Relaxed structures: R-3m RbTmS2(10-14) on P3221 SiO2(10-10)

3 cells of RbTmS2(10-14) on 4 of SiO2(10-10), with [12-3-1] along [1-210]; the film is strained by +0.1% and −1.2% in the plane and +0.4% along its normal. The learned potential PET-MAD placed the film on the substrate, for up to three pairs of terminations. DFT then relaxed up to 6 Å on each side of the interface, with the rest of the substrate held and the rest of the film rigid, and the same atoms of each slab alone.

The interface (120 O, 21 Rb, 42 S, 60 Si and 21 Tm atoms), relaxed in r2SCAN+rVV10:
264
Lattice="-9.748 0 0 -4.874 -10.7655 0 0 0 56" pbc="T T F"
O -8.764 -6.82 7.442
O -3.89 -6.82 7.442
O -8.764 -1.437 7.442
O -3.89 -1.437 7.442
O -11.87 -10.005 7.681
O -6.995 -10.005 7.681
O -6.995 -4.622 7.681
O -2.122 -4.622 7.681
Si -8.28 -5.601 8.232
Si -3.406 -5.601 8.232
Si -8.28 -0.218 8.232
Si -3.406 -0.218 8.232
Si -10.784 -9.182 8.45
Si -5.91 -9.182 8.45
Si -10.784 -3.799 8.45
Si -5.91 -3.799 8.45
O -9.342 -9.734 8.538
O -4.468 -9.734 8.538
O -9.342 -4.351 8.538
O -4.468 -4.351 8.538
O -11.064 -7.964 9.394
O -6.19 -7.964 9.394
O -6.19 -2.581 9.394
O -1.316 -2.581 9.394
O -7.778 -5.902 9.796
O -2.904 -5.902 9.796
O -7.778 -0.52 9.796
O -2.904 -0.52 9.796
Si -11.986 -7.179 10.491
Si -7.112 -7.179 10.491
Si -7.112 -1.796 10.491
Si -2.238 -1.796 10.491
O -12.996 -8.296 11.066
O -8.122 -8.296 11.066
O -8.122 -2.913 11.066
O -3.248 -2.913 11.066
O -11.05 -6.605 11.678
O -6.176 -6.605 11.678
O -6.176 -1.223 11.678
O -1.302 -1.223 11.678
O -10.09 -9.585 12.201
O -5.216 -9.585 12.201
O -10.09 -4.202 12.201
O -5.216 -4.202 12.201
Si -13.493 -8.963 12.446
Si -8.619 -8.963 12.446
Si -8.619 -3.581 12.446
Si -3.745 -3.581 12.446
Si -11.053 -5.383 12.747
Si -6.179 -5.383 12.747
Si -6.179 0 12.747
Si -1.305 0 12.747
O -12.53 -10.161 12.973
O -7.656 -10.161 12.973
O -7.656 -4.779 12.973
O -2.782 -4.779 12.973
O -8.641 -7.781 13.541
O -3.767 -7.781 13.541
O -8.641 -2.398 13.541
O -3.767 -2.398 13.541
O -10.51 -5.987 14.139
O -5.636 -5.987 14.139
O -5.636 -0.604 14.139
O -0.762 -0.604 14.139
Si -9.575 -7.177 14.707
Si -4.701 -7.177 14.707
Si -9.575 -1.794 14.707
Si -4.701 -1.794 14.707
O -10.51 -8.367 15.275
O -5.636 -8.367 15.275
O -10.51 -2.984 15.275
O -5.636 -2.984 15.275
O -8.641 -6.573 15.873
O -3.767 -6.573 15.873
O -8.641 -1.19 15.873
O -3.767 -1.19 15.873
O -12.53 -9.575 16.442
O -7.656 -9.575 16.442
O -7.656 -4.193 16.442
O -2.782 -4.193 16.442
Si -11.053 -8.971 16.668
Si -6.179 -8.971 16.668
Si -11.053 -3.588 16.668
Si -6.179 -3.588 16.668
Si -8.616 -5.383 16.968
Si -3.742 -5.383 16.968
Si -8.616 0 16.968
Si -3.742 0 16.968
O -10.093 -10.161 17.194
O -5.219 -10.161 17.194
O -10.093 -4.779 17.194
O -5.219 -4.779 17.194
O -11.078 -7.781 17.762
O -6.204 -7.781 17.762
O -6.204 -2.398 17.762
O -1.33 -2.398 17.762
O -8.073 -5.987 18.36
O -3.199 -5.987 18.36
O -8.073 -0.604 18.36
O -3.199 -0.604 18.36
Si -12.012 -7.177 18.928
Si -7.138 -7.177 18.928
Si -7.138 -1.794 18.928
Si -2.264 -1.794 18.928
O -12.947 -8.367 19.496
O -8.073 -8.367 19.496
O -8.073 -2.984 19.496
O -3.199 -2.984 19.496
O -11.078 -6.573 20.094
O -6.204 -6.573 20.094
O -6.204 -1.19 20.094
O -1.33 -1.19 20.094
O -10.093 -9.575 20.663
O -5.219 -9.575 20.663
O -10.093 -4.193 20.663
O -5.219 -4.193 20.663
Si -13.49 -8.971 20.888
Si -8.616 -8.971 20.888
Si -8.616 -3.588 20.888
Si -3.742 -3.588 20.888
Si -11.053 -5.383 21.189
Si -6.179 -5.383 21.189
Si -6.179 0 21.189
Si -1.305 0 21.189
O -12.53 -10.161 21.414
O -7.656 -10.161 21.414
O -7.656 -4.779 21.414
O -2.782 -4.779 21.414
O -8.641 -7.781 21.983
O -3.767 -7.781 21.983
O -8.641 -2.398 21.983
O -3.767 -2.398 21.983
O -10.535 -5.998 22.584
O -5.635 -5.974 22.583
O -5.611 -0.584 22.577
O -0.78 -0.642 22.58
Si -9.575 -7.175 23.142
Si -4.676 -7.149 23.144
Si -9.464 -1.703 23.175
Si -4.635 -1.721 23.184
O -5.547 -8.369 23.721
O -10.506 -8.345 23.787
O -10.235 -2.942 23.906
O -5.561 -2.81 23.934
O -8.594 -6.511 24.222
O -8.505 -0.958 24.227
O -3.704 -6.503 24.255
O -3.647 -1.011 24.263
O -2.729 -4.09 24.678
O -7.584 -4.21 24.855
O -7.544 -9.4 24.99
Si -11.015 -3.589 25.122
Si -6.034 -8.844 25.189
O -12.397 -9.528 25.318
Si -10.928 -8.88 25.258
Si -3.665 -5.286 25.311
Si -6.148 -3.532 25.26
Si -8.462 -10.638 25.422
Si -8.484 -5.417 25.398
Si -13.438 -10.763 25.55
O -10.183 -5.014 25.61
O -5.126 -4.731 25.636
O -5.154 -10.102 25.685
O -9.935 -10.063 25.753
O -5.921 -7.541 26.134
O -10.758 -7.628 26.282
O -1.371 -2.55 26.354
O -6.36 -2.515 26.483
O -2.829 -5.794 26.598
O -8.081 -6.195 26.718
Si -11.011 -6.122 26.811
O -3.045 -0.59 26.779
O -8.305 -0.897 26.851
Si -2.677 -2.089 27.188
Si -6.89 -7.126 27.409
O -8.595 -3.602 27.433
Si -7.679 -2.298 27.478
O -3.648 -3.103 27.765
O -7.459 -8.463 28.035
O -10.451 -5.704 28.182
Rb -10.266 -9.811 28.832
S -6.098 -5.88 28.916
Tm -8.824 -4.794 29.313
S -7.307 -1.952 29.52
S -4.232 -9.226 29.741
Rb -12.429 -6.336 29.99
Tm -6.775 -8.409 30.086
S -10.791 -3.35 30.279
Rb -4.326 -3.014 30.264
Tm -9.817 -0.879 30.313
S -2.618 -0.179 30.312
S -9.206 -7.245 30.432
S -8.118 -4.512 32.601
S -6.51 -8.155 32.781
Rb -12.976 -8.859 32.9
S -9.725 -0.921 32.865
Tm -8.983 -7.037 33.01
Tm -10.564 -3.527 33.02
Rb -6.524 -1.655 32.957
Tm -7.442 -10.685 33.079
Rb -4.978 -5.327 33.099
S -9.859 -9.633 33.294
S -11.517 -6.01 33.267
S -3.36 -2.487 33.305
S -7.281 -10.602 35.738
S -8.906 -7.014 35.738
S -10.53 -3.425 35.738
Tm -9.806 -9.623 35.985
Rb -5.745 -7.832 35.987
Tm -11.431 -6.034 35.985
Rb -7.37 -4.244 35.987
Tm -3.308 -2.446 35.985
Rb -8.994 -0.655 35.987
S -12.332 -8.649 36.236
S -4.209 -5.061 36.236
S -5.834 -1.472 36.236
S -9.724 -9.528 38.7
S -11.349 -5.94 38.7
S -3.225 -2.351 38.7
Rb -6.563 -10.347 38.95
Tm -12.25 -8.549 38.947
Rb -8.188 -6.759 38.95
Tm -4.126 -4.961 38.947
Rb -9.813 -3.17 38.95
Tm -5.751 -1.372 38.947
S -5.028 -7.575 39.198
S -6.652 -3.987 39.198
S -8.277 -0.398 39.198
S -12.167 -8.454 41.663
S -4.044 -4.866 41.663
S -5.669 -1.277 41.663
Rb -9.007 -9.273 41.912
Tm -4.945 -7.475 41.91
Rb -10.631 -5.685 41.912
Tm -6.569 -3.887 41.91
Rb -2.508 -2.096 41.912
Tm -8.194 -0.298 41.91
S -5.846 -10.09 42.161
S -7.471 -6.501 42.161
S -9.095 -2.913 42.161
S -4.891 -7.478 44.71
S -6.516 -3.889 44.71
S -8.14 -0.301 44.71
Tm -5.768 -10.03 44.934
Rb -11.522 -8.261 44.947
Tm -7.393 -6.441 44.934
Rb -3.399 -4.672 44.947
Tm -9.017 -2.853 44.934
Rb -5.023 -1.084 44.947
S -8.332 -9.021 45.05
S -9.957 -5.432 45.05
S -1.833 -1.844 45.05
S -5.843 -10.061 47.708
Tm -8.406 -9.052 47.697
S -7.467 -6.473 47.708
Tm -10.03 -5.464 47.697
S -9.092 -2.884 47.708
Tm -1.907 -1.875 47.697
S -10.808 -7.972 48.15
Rb -4.29 -7.23 48.212
S -2.684 -4.383 48.15
Rb -5.914 -3.642 48.212
S -4.309 -0.795 48.15
Rb -7.539 -0.053 48.212

The strained slab of R-3m RbTmS2(10-14) alone (21 Rb, 42 S and 21 Tm atoms), relaxed in r2SCAN+rVV10:
84
Lattice="-9.748 0 0 -4.874 -10.7655 0 0 0 32" pbc="T T F"
Rb -6.469 -10.65 6.806
Rb -8.095 -7.061 6.799
Rb -9.72 -3.472 6.815
S -4.816 -7.779 6.89
S -6.44 -4.191 6.891
S -8.066 -0.602 6.893
S -9.671 -9.9 7.339
S -11.296 -6.312 7.34
S -3.173 -2.724 7.34
Tm -12.197 -8.874 7.36
Tm -4.074 -5.286 7.36
Tm -5.699 -1.697 7.36
S -12.126 -8.844 9.943
S -4.003 -5.256 9.943
S -5.628 -1.667 9.943
Tm -9.596 -9.868 10.069
Rb -5.603 -8.102 10.054
Tm -11.221 -6.28 10.069
Rb -7.228 -4.511 10.055
Tm -3.098 -2.692 10.069
Rb -8.851 -0.922 10.058
S -8.753 -7.329 10.291
S -10.378 -3.74 10.291
S -2.254 -0.153 10.291
S -9.695 -9.934 12.79
S -11.32 -6.346 12.79
S -3.197 -2.757 12.79
Rb -12.856 -9.116 13.04
Tm -8.795 -7.325 13.037
Rb -4.733 -5.527 13.04
Tm -10.419 -3.737 13.037
Rb -6.357 -1.939 13.04
Tm -2.296 -0.148 13.037
S -6.269 -8.299 13.288
S -7.893 -4.71 13.288
S -9.518 -1.122 13.288
S -8.877 -7.42 15.753
S -10.502 -3.831 15.753
S -2.378 -0.243 15.753
Rb -10.413 -10.19 16.002
Tm -6.351 -8.399 16
Rb -12.038 -6.601 16.002
Tm -7.976 -4.81 16
Rb -3.914 -3.013 16.002
Tm -9.601 -1.222 16
S -13.573 -9.373 16.251
S -5.45 -5.784 16.251
S -7.075 -2.196 16.251
S -6.434 -8.494 18.715
S -8.059 -4.905 18.715
S -9.683 -1.317 18.715
Tm -13.656 -9.473 18.962
Rb -9.595 -7.675 18.965
Tm -5.533 -5.884 18.962
Rb -11.219 -4.086 18.965
Tm -7.158 -2.296 18.962
Rb -3.096 -0.498 18.965
S -11.13 -10.447 19.213
S -12.755 -6.858 19.213
S -4.632 -3.27 19.213
S -13.71 -9.47 21.762
S -5.587 -5.882 21.762
S -7.212 -2.293 21.762
Tm -11.209 -10.507 21.986
Rb -7.079 -8.687 21.999
Tm -12.833 -6.918 21.986
Rb -8.704 -5.099 21.999
Tm -4.71 -3.33 21.986
Rb -10.329 -1.51 21.999
S -10.269 -7.927 22.102
S -2.146 -4.339 22.102
S -3.771 -0.75 22.102
Tm -10.196 -7.896 24.75
Tm -2.072 -4.307 24.75
Tm -3.697 -0.719 24.75
S -11.134 -10.475 24.76
S -12.758 -6.887 24.76
S -4.635 -3.298 24.76
S -7.793 -8.976 25.203
S -9.418 -5.388 25.203
S -1.295 -1.799 25.203
Rb -4.564 -9.718 25.264
Rb -6.188 -6.129 25.264
Rb -7.813 -2.541 25.264

The interface (120 O, 21 Rb, 42 S, 60 Si and 21 Tm atoms), relaxed in r2SCAN+rVV10:
264
Lattice="-9.748 0 0 -4.874 -10.7655 0 0 0 56" pbc="T T F"
O -10.149 -6.26 6.966
O -5.275 -6.26 6.966
O -5.275 -0.878 6.966
O -0.401 -0.878 6.966
Si -9.779 -7.012 8.217
Si -4.905 -7.012 8.217
Si -9.779 -1.629 8.217
Si -4.905 -1.629 8.217
O -10.487 -8.347 8.759
O -5.613 -8.347 8.759
O -10.487 -2.964 8.759
O -5.613 -2.964 8.759
O -8.673 -6.57 9.313
O -3.799 -6.57 9.313
O -8.673 -1.187 9.313
O -3.799 -1.187 9.313
O -12.494 -9.588 9.903
O -7.62 -9.588 9.903
O -7.62 -4.205 9.903
O -2.746 -4.205 9.903
Si -11.027 -8.972 10.149
Si -6.153 -8.972 10.149
Si -11.027 -3.589 10.149
Si -6.153 -3.589 10.149
Si -8.588 -5.385 10.425
Si -3.714 -5.385 10.425
Si -8.588 -0.003 10.425
Si -3.714 -0.003 10.425
O -10.067 -10.167 10.655
O -5.193 -10.167 10.655
O -10.067 -4.784 10.655
O -5.193 -4.784 10.655
O -11.06 -7.793 11.251
O -6.186 -7.793 11.251
O -6.186 -2.411 11.251
O -1.312 -2.411 11.251
O -8.052 -6.005 11.808
O -3.178 -6.005 11.808
O -8.052 -0.623 11.808
O -3.178 -0.623 11.808
Si -12.003 -7.187 12.412
Si -7.129 -7.187 12.412
Si -7.129 -1.804 12.412
Si -2.255 -1.804 12.412
O -12.946 -8.37 12.976
O -8.072 -8.37 12.976
O -8.072 -2.987 12.976
O -3.198 -2.987 12.976
O -11.078 -6.573 13.576
O -6.204 -6.573 13.576
O -6.204 -1.19 13.576
O -1.33 -1.19 13.576
O -10.093 -9.575 14.145
O -5.219 -9.575 14.145
O -10.093 -4.193 14.145
O -5.219 -4.193 14.145
Si -13.49 -8.971 14.371
Si -8.616 -8.971 14.371
Si -8.616 -3.588 14.371
Si -3.742 -3.588 14.371
Si -11.053 -5.383 14.671
Si -6.179 -5.383 14.671
Si -6.179 0 14.671
Si -1.305 0 14.671
O -12.53 -10.161 14.897
O -7.656 -10.161 14.897
O -7.656 -4.779 14.897
O -2.782 -4.779 14.897
O -8.641 -7.781 15.465
O -3.767 -7.781 15.465
O -8.641 -2.398 15.465
O -3.767 -2.398 15.465
O -10.51 -5.987 16.063
O -5.636 -5.987 16.063
O -5.636 -0.604 16.063
O -0.762 -0.604 16.063
Si -9.575 -7.177 16.631
Si -4.701 -7.177 16.631
Si -9.575 -1.794 16.631
Si -4.701 -1.794 16.631
O -10.51 -8.367 17.2
O -5.636 -8.367 17.2
O -10.51 -2.984 17.2
O -5.636 -2.984 17.2
O -8.641 -6.573 17.797
O -3.767 -6.573 17.797
O -8.641 -1.19 17.797
O -3.767 -1.19 17.797
O -12.53 -9.575 18.366
O -7.656 -9.575 18.366
O -7.656 -4.193 18.366
O -2.782 -4.193 18.366
Si -11.053 -8.971 18.592
Si -6.179 -8.971 18.592
Si -11.053 -3.588 18.592
Si -6.179 -3.588 18.592
Si -8.616 -5.383 18.892
Si -3.742 -5.383 18.892
Si -8.616 0 18.892
Si -3.742 0 18.892
O -10.093 -10.161 19.118
O -5.219 -10.161 19.118
O -10.093 -4.779 19.118
O -5.219 -4.779 19.118
O -11.078 -7.781 19.686
O -6.204 -7.781 19.686
O -6.204 -2.398 19.686
O -1.33 -2.398 19.686
O -8.073 -5.987 20.284
O -3.199 -5.987 20.284
O -8.073 -0.604 20.284
O -3.199 -0.604 20.284
Si -12.012 -7.177 20.852
Si -7.138 -7.177 20.852
Si -7.138 -1.794 20.852
Si -2.264 -1.794 20.852
O -12.947 -8.367 21.42
O -8.073 -8.367 21.42
O -8.073 -2.984 21.42
O -3.199 -2.984 21.42
O -11.078 -6.573 22.018
O -6.204 -6.573 22.018
O -6.204 -1.19 22.018
O -1.33 -1.19 22.018
O -10.093 -9.575 22.587
O -5.219 -9.575 22.587
O -10.093 -4.193 22.587
O -5.219 -4.193 22.587
Si -13.49 -8.971 22.813
Si -8.616 -8.971 22.813
Si -8.616 -3.588 22.813
Si -3.742 -3.588 22.813
Si -11.049 -10.763 23.103
Si -11.06 -5.405 23.123
Si -6.183 -5.375 23.094
Si -1.282 -0.017 23.126
O -12.532 -10.171 23.334
O -7.678 -4.804 23.306
O -7.627 -10.145 23.37
O -2.768 -4.761 23.352
O -3.803 -2.372 23.825
O -8.616 -7.711 23.902
O -3.849 -7.84 23.955
O -8.519 -2.466 23.994
O -10.611 -6.133 24.493
O -5.645 -5.934 24.478
O -0.66 -0.743 24.453
O -5.586 -0.551 24.478
Si -4.646 -1.73 25.031
Si -4.661 -7.042 25.115
Si -9.409 -7.004 25.156
Si -9.311 -1.679 25.153
O -5.58 -2.812 25.745
O -3.437 -1.186 25.915
O -5.651 -7.907 26.033
O -3.532 -6.273 25.969
O -10.047 -3.054 25.982
O -9.696 -8.244 26.134
O -8.803 -5.738 26.119
O -8.392 -1.041 26.295
O -6.326 -10.3 26.617
Si -8.952 -4.287 26.806
O -11.196 -10.277 26.916
O -13.673 -9.4 27.13
O -2.712 -4.131 27.101
Si -2.693 -0.408 27.084
Si -5.516 -9.002 27.247
O -7.56 -3.657 27.177
Si -3.74 -5.427 27.332
Si -5.926 -3.326 27.258
Si -12.704 -10.651 27.37
Si -10.001 -9.27 27.393
O -5.221 -4.778 27.39
Si -1.475 -3.185 27.361
O -8.686 -10.216 27.756
O -1.885 -1.708 27.854
O -10.026 -4.102 28.056
O -5.506 -2.249 28.336
O -10.398 -8.37 28.624
O -6.084 -8.662 28.657
S -3.548 -6.701 28.934
Rb -7.946 -6.929 29.39
S -7.871 -0.316 29.47
Tm -11.436 -8.535 30.41
Tm -5.418 -1.796 30.413
Rb -6.311 -10.53 30.527
S -6.235 -4.321 30.663
Rb -9.396 -3.335 30.743
S -2.917 -2.633 30.919
S -9.407 -10.033 31.01
Tm -3.734 -5.039 30.965
S -10.907 -6.071 31.126
S -12.144 -8.84 33.138
S -5.639 -1.718 33.338
S -3.927 -5.293 33.529
Tm -9.657 -9.944 33.633
Rb -5.641 -8.07 33.592
Tm -11.162 -6.328 33.706
Rb -7.185 -4.583 33.678
Tm -3.117 -2.667 33.718
Rb -8.793 -0.906 33.701
S -10.362 -3.717 33.948
S -2.231 -0.164 33.913
S -8.739 -7.414 33.96
S -9.707 -9.978 36.388
S -11.332 -6.389 36.388
S -3.209 -2.801 36.388
Rb -12.868 -9.159 36.638
Tm -8.806 -7.369 36.636
Rb -4.745 -5.571 36.638
Tm -10.431 -3.78 36.636
Rb -6.369 -1.982 36.638
Tm -2.308 -0.192 36.636
S -6.28 -8.342 36.886
S -7.905 -4.754 36.886
S -9.53 -1.165 36.886
S -8.889 -7.463 39.351
S -10.514 -3.875 39.351
S -2.39 -0.286 39.351
Rb -10.425 -10.233 39.6
Tm -6.363 -8.442 39.598
Rb -12.05 -6.644 39.6
Tm -7.988 -4.854 39.598
Rb -3.926 -3.056 39.6
Tm -9.613 -1.265 39.598
S -13.585 -9.416 39.849
S -5.462 -5.828 39.849
S -7.087 -2.239 39.849
S -6.446 -8.537 42.313
S -8.07 -4.949 42.313
S -9.695 -1.36 42.313
Tm -13.668 -9.516 42.56
Rb -9.607 -7.718 42.563
Tm -5.545 -5.928 42.56
Rb -11.231 -4.13 42.563
Tm -7.17 -2.339 42.56
Rb -3.108 -0.541 42.563
S -11.142 -10.49 42.811
S -12.767 -6.902 42.811
S -4.644 -3.313 42.811
S -13.722 -9.514 45.36
S -5.599 -5.925 45.36
S -7.223 -2.337 45.36
Tm -11.22 -10.55 45.584
Rb -7.091 -8.731 45.597
Tm -12.845 -6.962 45.584
Rb -8.716 -5.142 45.597
Tm -4.722 -3.373 45.584
Rb -10.34 -1.554 45.597
S -10.281 -7.971 45.701
S -2.158 -4.382 45.701
S -3.783 -0.794 45.701
Tm -10.207 -7.939 48.348
Tm -2.084 -4.351 48.348
Tm -3.709 -0.762 48.348
S -11.146 -10.518 48.358
S -12.77 -6.93 48.358
S -4.647 -3.341 48.358
S -7.805 -9.02 48.801
S -9.43 -5.431 48.801
S -1.307 -1.843 48.801
Rb -4.575 -9.761 48.862
Rb -6.2 -6.173 48.862
Rb -7.825 -2.584 48.862
